Relaxed crystal structures

MnPt2Se6 (C2/m), relaxed in r2SCAN+rVV10:
{"group": "C2/m", "cell": {"a": 15.724, "b": 3.65, "c": 7.182, "beta": 102.51}, "sites": [["Mn", "2a", 0, 0, 0], ["Pt", "4i", 0.3346, 0, 0.6686], ["Se", "4i", 0.1618, 0, 0.0905], ["Se", "4i", 0.1719, 0, 0.5721], ["Se", "4i", 0.4985, 0, 0.7618]]}

PtSe2 (P-3m1), relaxed in r2SCAN+rVV10:
{"group": "P-3m1", "cell": {"a": 3.729, "c": 5.271}, "sites": [["Pt", "1a", 0, 0, 0], ["Se", "2d", "1/3", "2/3", 0.2464]]}

MnPt2Se6 (C2/m), relaxed in r2SCAN+rVV10:
{"group": "C2/m", "cell": {"a": 19.088, "b": 3.687, "c": 8.356, "beta": 139.68}, "sites": [["Mn", "2a", 0, 0, 0], ["Pt", "4i", 0.3338, 0, -0.0009], ["Se", "4i", 0.0281, 0, 0.7531], ["Se", "4i", 0.3035, 0, 0.2432], ["Se", "4i", 0.3622, 0, 0.7492]]}

PtSe2 (P-3m1), relaxed in optB86b-vdW:
{"group": "P-3m1", "cell": {"a": 3.781, "c": 4.989}, "sites": [["Pt", "1a", 0, 0, 0], ["Se", "2d", "1/3", "2/3", 0.2592]]}

FeZrCl6 (P-31c), relaxed in r2SCAN+rVV10:
{"group": "P-31c", "cell": {"a": 6.2, "c": 11.766}, "sites": [["Fe", "2a", 0, 0, 0.25], ["Zr", "2c", "1/3", "2/3", 0.25], ["Cl", "12i", 0.0146, 0.3316, 0.1293]]}

FeHfI6 (P-31c), relaxed in r2SCAN+rVV10:
{"group": "P-31c", "cell": {"a": 7.067, "c": 13.488}, "sites": [["Fe", "2a", 0, 0, 0.25], ["Hf", "2c", "1/3", "2/3", 0.25], ["I", "12i", 0.0121, 0.3325, 0.1284]]}

Gd2NCl2 (P-3m1), relaxed in r2SCAN+rVV10:
{"group": "P-3m1", "cell": {"a": 3.639, "c": 9.21}, "sites": [["Gd", "2d", "1/3", "2/3", 0.1426], ["N", "1a", 0, 0, 0], ["Cl", "2d", "1/3", "2/3", 0.6628]]}
